Relaxed structures: Pca21 HfO2(100) on P-3m1 Ge2As2Te5(0001)

3 cells of HfO2(100) on 5 of Ge2As2Te5(0001), with [011] along [1-100]; the film is strained by +0.2% and −3.6% in the plane and +1.5% along its normal. The learned potential PET-MAD placed the film on the substrate, for up to three pairs of terminations. DFT then relaxed up to 6 Å on each side of the interface, with the rest of the substrate held and the rest of the film rigid, and the same atoms of each slab alone.

The interface (20 As, 20 Ge, 42 Hf, 84 O and 50 Te atoms), relaxed in r2SCAN+rVV10:
216
Lattice="0 7.1205 0 -10.2775 -3.5602 0 0 0 64.8" pbc="T T F"
Te -8.221 -2.373 6.825
Te -10.276 1.187 6.825
Te -6.165 1.187 6.825
Te -2.054 1.187 6.825
Te -4.11 4.747 6.825
As -8.221 0.002 8.39
As -4.11 0.002 8.39
As 0.001 0.002 8.39
As -6.166 3.562 8.39
As -2.055 3.562 8.39
Te -10.273 -1.186 10.216
Te -6.162 -1.185 10.216
Te -8.218 2.375 10.216
Te -4.107 2.375 10.216
Te -2.051 5.935 10.216
Ge -8.222 -2.373 11.914
Ge -6.167 1.187 11.914
Ge -2.055 1.187 11.914
Ge -4.111 4.747 11.914
Ge 0 4.747 11.914
Te -8.222 0 13.687
Te -4.111 0 13.687
Te 0 0 13.687
Te -6.167 3.56 13.687
Te -2.055 3.56 13.687
Ge -6.167 -1.187 15.461
Ge -8.222 2.373 15.461
Ge -4.111 2.373 15.461
Ge 0 2.373 15.461
Ge -2.055 5.934 15.461
Te -8.222 -2.373 17.162
Te -6.167 1.187 17.162
Te -2.055 1.187 17.162
Te -4.111 4.747 17.162
Te 0 4.747 17.162
As -8.222 0 19.028
As -4.111 0 19.028
As 0 0 19.028
As -6.167 3.56 19.028
As -2.055 3.56 19.028
Te -6.167 -1.187 20.562
Te -8.222 2.373 20.562
Te -4.111 2.373 20.562
Te 0 2.373 20.562
Te -2.055 5.934 20.562
Te -8.222 -2.373 23.698
Te -6.167 1.187 23.698
Te -2.055 1.187 23.698
Te -4.111 4.747 23.698
Te 0 4.747 23.698
As -8.222 0 25.232
As -4.111 0 25.232
As 0 0 25.232
As -6.167 3.56 25.232
As -2.055 3.56 25.232
Te -6.167 -1.187 27.098
Te -8.222 2.373 27.098
Te -4.111 2.373 27.098
Te 0 2.373 27.098
Te -2.055 5.934 27.098
Ge -8.222 -2.373 28.799
Ge -6.167 1.187 28.799
Ge -2.055 1.187 28.799
Ge -4.111 4.747 28.799
Ge 0 4.747 28.799
Te -8.222 0 30.573
Te -4.111 0 30.573
Te 0 0 30.573
Te -6.167 3.56 30.573
Te -2.055 3.56 30.573
Ge -6.167 -1.187 32.346
Ge -8.222 2.373 32.346
Ge -4.111 2.373 32.346
Ge 0 2.373 32.346
Ge -2.055 5.934 32.346
Te -10.262 1.166 34.049
Te -4.135 4.74 34.03
Te -8.195 -2.383 34.051
Te -6.181 1.164 34.074
Te -2.061 1.158 34.054
As -4.054 0.112 35.941
As -0.055 0.102 35.925
As -8.258 0.172 35.879
As -6.191 3.704 35.898
As -2.046 3.601 35.96
Te -6.17 -1.183 37.423
Te -8.222 2.4 37.443
Te -1.996 5.926 37.409
Te -4.056 2.384 37.49
Te -0.106 2.377 37.468
O -9.115 -2.826 39.876
O -5.711 0.549 39.899
O -2.331 4.137 39.886
O -2.483 0.386 40.046
O -5.951 3.857 40.034
O -9.406 0.536 40.087
Hf -5.843 -1.333 40.606
Hf -2.403 2.303 40.661
Hf -9.203 2.47 40.717
Hf -9.23 -1.195 41.054
Hf -5.774 2.169 41.062
Hf -2.365 5.781 41.056
O -7.652 1.886 41.714
O -0.81 1.918 41.693
O -4.258 5.448 41.66
O -7.335 -1.238 41.91
O -0.486 5.875 41.946
O -3.893 2.276 41.965
O -9.091 -3.011 42.479
O -2.26 4.147 42.524
O -5.676 0.585 42.559
O -5.923 3.566 42.848
O -9.347 -0.015 42.883
O -2.496 -0.017 42.852
Hf -0.605 0.541 43.438
Hf -7.453 0.546 43.472
Hf -4.046 4.107 43.454
Hf -4.115 0.638 43.805
Hf -7.553 4.188 43.795
Hf -0.712 4.192 43.807
O -4.675 -1.328 44.329
O -8.102 2.235 44.335
O -1.264 2.225 44.323
O -7.616 -1.068 44.784
O -4.198 2.506 44.791
O -0.767 6.061 44.783
O -9.356 -2.831 45.093
O -5.927 0.724 45.117
O -2.497 4.285 45.11
O -9.848 0.432 45.603
O -2.996 0.432 45.603
O -6.422 3.992 45.603
Hf -5.837 -1.114 46.103
Hf -9.262 2.447 46.103
Hf -2.411 2.447 46.103
Hf -9.146 -1.261 46.459
Hf -5.72 2.3 46.459
Hf -2.294 5.86 46.459
O -7.646 1.665 46.99
O -0.795 1.665 46.99
O -4.221 5.226 46.99
O -7.33 -1.346 47.537
O -3.904 2.214 47.537
O -0.478 5.774 47.537
O -9.042 -3.126 47.688
O -5.616 0.435 47.688
O -2.19 3.995 47.688
O -9.358 -0.116 48.236
O -2.506 -0.116 48.236
O -5.932 3.444 48.236
Hf -7.431 0.518 48.766
Hf -0.58 0.518 48.766
Hf -4.006 4.078 48.766
Hf -4.123 0.666 49.123
Hf -7.549 4.226 49.123
Hf -0.697 4.226 49.123
O -4.708 -1.348 49.622
O -8.134 2.212 49.622
O -1.282 2.212 49.622
O -7.632 -1.048 50.173
O -4.206 2.513 50.173
O -0.78 6.073 50.173
O -9.345 -2.827 50.351
O -5.919 0.733 50.351
O -2.493 4.293 50.351
O -9.848 0.432 50.902
O -2.996 0.432 50.902
O -6.422 3.992 50.902
Hf -5.837 -1.114 51.402
Hf -9.262 2.447 51.402
Hf -2.411 2.447 51.402
Hf -9.146 -1.261 51.758
Hf -5.72 2.3 51.758
Hf -2.294 5.86 51.758
O -7.646 1.665 52.289
O -0.795 1.665 52.289
O -4.221 5.226 52.289
O -7.34 -1.347 52.793
O -3.914 2.213 52.793
O -0.489 5.773 52.793
O -9.059 -3.121 53.068
O -5.633 0.44 53.068
O -2.207 4 53.068
O -9.345 -0.054 53.509
O -2.493 -0.054 53.509
O -5.919 3.506 53.509
Hf -7.455 0.506 54.1
Hf -0.604 0.506 54.1
Hf -4.03 4.066 54.1
Hf -4.114 0.631 54.433
Hf -7.54 4.191 54.433
Hf -0.689 4.191 54.433
O -4.522 -1.332 55.025
O -7.948 2.229 55.025
O -1.097 2.229 55.025
O -7.593 -1.106 55.363
O -4.167 2.454 55.363
O -0.741 6.014 55.363
O -9.283 -2.913 55.885
O -5.857 0.647 55.885
O -2.431 4.208 55.885
O -9.621 0.494 56.166
O -2.769 0.494 56.166
O -6.195 4.054 56.166
Hf -5.864 -1.207 56.84
Hf -9.29 2.353 56.84
Hf -2.438 2.353 56.84
Hf -9.201 -1.232 57.008
Hf -5.776 2.328 57.008
Hf -2.35 5.889 57.008
O -4.159 -1.337 57.839
O -7.585 2.223 57.839
O -0.734 2.223 57.839
O -7.507 -1.154 57.995
O -4.081 2.406 57.995
O -0.655 5.967 57.995

The strained slab of Pca21 HfO2(100) alone (42 Hf and 84 O atoms), relaxed in r2SCAN+rVV10:
126
Lattice="0 7.1205 0 -10.2775 -3.5602 0 0 0 32" pbc="T T F"
O -2.46 4.232 6.914
O -6.126 -0.612 7.043
O -9.274 0.62 7.051
O -5.518 2.965 7.106
O -8.297 -2.837 7.219
O -3.337 0.677 7.338
Hf -5.455 1.095 7.825
Hf -8.997 2.464 7.91
Hf -6.168 4.691 7.935
Hf -2.532 2.588 7.975
Hf -2.606 5.907 8.021
Hf -9.112 -1.019 8.076
O -0.722 1.894 8.477
O -0.654 6.177 8.467
O -7.387 1.615 8.693
O -4.349 5.173 8.707
O -7.513 -1.381 9.336
O -3.898 2.213 9.396
O -2.201 4.153 9.521
O -9.1 3.713 9.639
O -5.573 0.315 9.675
O -9.402 0.214 9.807
O -2.562 -0.152 9.914
O -6.011 3.72 9.888
Hf -0.669 0.406 10.373
Hf -7.392 0.516 10.53
Hf -4.086 4.095 10.524
Hf -0.73 4.068 10.95
Hf -4.098 0.68 10.955
Hf -7.615 4.211 10.964
O -1.292 2.117 11.312
O -4.634 -1.366 11.49
O -8.046 2.174 11.476
O -0.755 6.003 11.768
O -7.672 -1.039 11.958
O -4.233 2.533 11.978
O -9.398 -2.86 12.195
O -5.899 0.695 12.191
O -2.462 4.231 12.201
O -9.854 0.399 12.702
O -3.002 0.399 12.702
O -6.428 3.96 12.702
Hf -5.843 -1.146 13.201
Hf -9.269 2.414 13.201
Hf -2.417 2.414 13.201
Hf -9.152 -1.293 13.558
Hf -5.726 2.267 13.558
Hf -2.3 5.827 13.558
O -7.653 1.633 14.088
O -0.801 1.633 14.088
O -4.227 5.193 14.088
O -7.336 -1.379 14.636
O -3.91 2.182 14.636
O -0.484 5.742 14.636
O -5.622 0.402 14.787
O -9.048 3.962 14.787
O -2.196 3.962 14.787
O -9.364 -0.148 15.335
O -2.513 -0.148 15.335
O -5.939 3.412 15.335
Hf -7.438 0.486 15.865
Hf -0.586 0.486 15.865
Hf -4.012 4.046 15.865
Hf -4.129 0.633 16.221
Hf -7.555 4.194 16.221
Hf -0.703 4.194 16.221
O -4.714 -1.381 16.721
O -8.14 2.18 16.721
O -1.288 2.18 16.721
O -7.638 -1.08 17.271
O -4.212 2.48 17.271
O -0.786 6.04 17.271
O -9.351 -2.86 17.45
O -5.926 0.7 17.45
O -2.5 4.261 17.45
O -9.854 0.399 18
O -3.002 0.399 18
O -6.428 3.96 18
Hf -5.843 -1.146 18.5
Hf -9.269 2.414 18.5
Hf -2.417 2.414 18.5
Hf -9.152 -1.293 18.857
Hf -5.726 2.267 18.857
Hf -2.3 5.827 18.857
O -7.653 1.633 19.387
O -0.801 1.633 19.387
O -4.227 5.193 19.387
O -7.346 -1.38 19.891
O -3.921 2.181 19.891
O -0.495 5.741 19.891
O -5.639 0.407 20.166
O -9.065 3.967 20.166
O -2.213 3.967 20.166
O -9.351 -0.087 20.608
O -2.499 -0.086 20.608
O -5.925 3.474 20.608
Hf -7.462 0.473 21.199
Hf -0.61 0.473 21.199
Hf -4.036 4.034 21.199
Hf -4.121 0.599 21.531
Hf -7.546 4.159 21.531
Hf -0.695 4.159 21.531
O -4.529 -1.364 22.123
O -7.955 2.196 22.123
O -1.103 2.196 22.123
O -7.599 -1.139 22.461
O -4.173 2.421 22.461
O -0.748 5.982 22.461
O -9.289 -2.945 22.983
O -5.864 0.615 22.983
O -2.438 4.175 22.983
O -9.627 0.461 23.265
O -2.775 0.461 23.265
O -6.201 4.021 23.265
Hf -5.87 -1.24 23.938
Hf -9.296 2.32 23.938
Hf -2.444 2.32 23.938
Hf -9.208 -1.264 24.107
Hf -5.782 2.296 24.107
Hf -2.356 5.856 24.107
O -4.166 -1.369 24.938
O -7.592 2.191 24.938
O -0.74 2.191 24.938
O -7.513 -1.186 25.093
O -4.088 2.374 25.093
O -0.662 5.934 25.093
